Relaxed crystal structures

Tb4Hf3O12 (P-1), relaxed in r2SCAN:
{"group": "P-1", "cell": {"a": 6.454, "b": 6.355, "c": 12.75, "alpha": 99.19, "beta": 99.24, "gamma": 99.32}, "sites": [["Tb", "2i", 0.1122, 0.3089, 0.318], ["Tb", "2i", 0.1108, 0.2949, 0.8186], ["Tb", "2i", 0.1958, 0.8572, 0.9481], ["Tb", "2i", 0.3672, 0.3845, 0.5987], ["Hf", "2i", 0.17, 0.8519, 0.4478], ["Hf", "2i", 0.3573, 0.3923, 0.0946], ["Hf", "2i", 0.4931, 0.9909, 0.7466], ["O", "2i", 0.0775, 0.1702, 0.4666], ["O", "2i", 0.0878, 0.4315, 0.1571], ["O", "2i", 0.0641, 0.4046, 0.6565], ["O", "2i", 0.0994, 0.1875, 0.9735], ["O", "2i", 0.184, 0.9285, 0.7785], ["O", "2i", 0.2017, 0.9273, 0.2953], ["O", "2i", 0.3174, 0.5917, 0.4622], ["O", "2i", 0.3347, 0.5628, 0.962], ["O", "2i", 0.4253, 0.0784, 0.0957], ["O", "2i", 0.3827, 0.0217, 0.5897], ["O", "2i", 0.4456, 0.3199, 0.2825], ["O", "2i", 0.4675, 0.3145, 0.7954]]}

Hg3Ta4O12 (R3m), relaxed in r2SCAN:
{"group": "R3m", "cell": {"a": 7.432, "c": 18.394}, "sites": [["Ta", "3a", 0, 0, 0], ["Ta", "9b", 0.8347, 0.1653, 0.167], ["Hg", "9b", 0.1241, 0.8759, 0.3671], ["O", "9b", 0.87, 0.13, 0.053], ["O", "9b", 0.1239, 0.8761, 0.1764], ["O", "9b", 0.1242, 0.8758, 0.9308], ["O", "9b", 0.8764, 0.1236, 0.8031]]}

Hg3Ta4O12 (R3), relaxed in r2SCAN:
{"group": "R3", "cell": {"a": 7.507, "c": 18.395}, "sites": [["Hg", "9b", 0.0351, 0.2232, 0], ["Ta", "3a", 0, 0, 0.6211], ["Ta", "9b", 0.1503, 0.8147, 0.4587], ["O", "9b", 0.0856, 0.5412, 0.2237], ["O", "9b", 0.0869, 0.5403, 0.4695], ["O", "9b", 0.192, 0.4157, 0.3476], ["O", "9b", 0.2095, 0.421, 0.0971]]}

Lu4Ti3O12 (P1), relaxed in r2SCAN:
{"group": "P1", "cell": {"a": 5.953, "b": 6.131, "c": 6.46, "alpha": 101.92, "beta": 97.02, "gamma": 99.7}, "sites": [["Lu", "1a", 0, 0, 0], ["Lu", "1a", 0.0722, 0.5702, 0.2595], ["Lu", "1a", 0.3162, 0.1748, 0.5247], ["Lu", "1a", 0.4066, 0.7422, 0.7711], ["Ti", "1a", 0.5375, 0.2891, 0.0463], ["Ti", "1a", 0.6848, 0.8901, 0.3569], ["Ti", "1a", 0.8625, 0.4752, 0.7378], ["O", "1a", 0.0034, 0.9375, 0.3345], ["O", "1a", 0.1066, 0.4616, 0.5714], ["O", "1a", 0.1166, 0.672, 0.9618], ["O", "1a", 0.2858, 0.0625, 0.821], ["O", "1a", 0.2892, 0.2848, 0.2099], ["O", "1a", 0.3923, 0.8096, 0.4429], ["O", "1a", 0.5215, 0.44, 0.8212], ["O", "1a", 0.6108, 0.9697, 0.0945], ["O", "1a", 0.6937, 0.5638, 0.246], ["O", "1a", 0.6955, 0.1919, 0.5238], ["O", "1a", 0.7812, 0.7541, 0.7035], ["O", "1a", 0.859, 0.2953, 0.9641]]}

Tb4Ti3O12 (R-3), relaxed in r2SCAN:
{"group": "R-3", "cell": {"a": 5.435, "c": 25.201}, "sites": [["Tb", "6c", 0, 0, 0.2843], ["Tb", "6c", 0, 0, 0.1387], ["Ti", "3a", 0, 0, 0], ["Ti", "6c", 0, 0, 0.4244], ["O", "18f", 0.2517, 0.3362, 0.0414], ["O", "18f", 0.4164, 0.0145, 0.1229]]}

Tb4Ti3O12 (P-1), relaxed in r2SCAN:
{"group": "P-1", "cell": {"a": 5.362, "b": 9.048, "c": 9.387, "alpha": 80.1, "beta": 89.7, "gamma": 73.69}, "sites": [["Tb", "2i", 0.06, 0.8408, 0.3738], ["Tb", "2i", 0.1924, 0.5961, 0.0483], ["Tb", "2i", 0.2762, 0.4319, 0.4091], ["Tb", "2i", 0.4391, 0.1308, 0.1507], ["Ti", "1a", 0, 0, 0], ["Ti", "1f", 0.5, 0, 0.5], ["Ti", "2i", 0.1335, 0.723, 0.7133], ["Ti", "2i", 0.3783, 0.2637, 0.7896], ["O", "2i", 0.0093, 0.1502, 0.1256], ["O", "2i", 0.0712, 0.3998, 0.2071], ["O", "2i", 0.1327, 0.362, 0.6339], ["O", "2i", 0.1509, 0.1157, 0.8437], ["O", "2i", 0.2068, 0.1764, 0.4211], ["O", "2i", 0.2506, 0.3569, 0.9469], ["O", "2i", 0.2514, 0.9139, 0.622], ["O", "2i", 0.2849, 0.6318, 0.553], ["O", "2i", 0.348, 0.645, 0.2553], ["O", "2i", 0.3583, 0.8929, 0.06], ["O", "2i", 0.4239, 0.6385, 0.8397], ["O", "2i", 0.4417, 0.9043, 0.3369]]}

Gd4Ti3O12 (P-1), relaxed in r2SCAN:
{"group": "P-1", "cell": {"a": 5.404, "b": 9.102, "c": 9.438, "alpha": 80.14, "beta": 89.64, "gamma": 73.6}, "sites": [["Gd", "2i", 0.0603, 0.8436, 0.3712], ["Gd", "2i", 0.1919, 0.598, 0.0497], ["Gd", "2i", 0.2787, 0.4287, 0.4109], ["Gd", "2i", 0.4374, 0.1325, 0.1507], ["Ti", "1a", 0, 0, 0], ["Ti", "1f", 0.5, 0, 0.5], ["Ti", "2i", 0.1335, 0.7238, 0.7126], ["Ti", "2i", 0.3776, 0.2642, 0.7895], ["O", "2i", 0.0084, 0.1461, 0.1289], ["O", "2i", 0.0745, 0.396, 0.2079], ["O", "2i", 0.131, 0.3616, 0.6365], ["O", "2i", 0.1493, 0.1184, 0.8472], ["O", "2i", 0.2034, 0.1719, 0.4214], ["O", "2i", 0.2515, 0.3579, 0.9459], ["O", "2i", 0.259, 0.9108, 0.6228], ["O", "2i", 0.2803, 0.6319, 0.5538], ["O", "2i", 0.3535, 0.6439, 0.2576], ["O", "2i", 0.3557, 0.8908, 0.0609], ["O", "2i", 0.4208, 0.6385, 0.8387], ["O", "2i", 0.4489, 0.9014, 0.3384]]}

Sm4Ti3O12 (R-3), relaxed in r2SCAN:
{"group": "R-3", "cell": {"a": 5.484, "c": 25.454}, "sites": [["Sm", "6c", 0, 0, 0.286], ["Sm", "6c", 0, 0, 0.1365], ["Ti", "3a", 0, 0, 0], ["Ti", "6c", 0, 0, 0.4248], ["O", "18f", 0.2421, 0.3348, 0.0414], ["O", "18f", 0.4238, 0.0117, 0.1228]]}
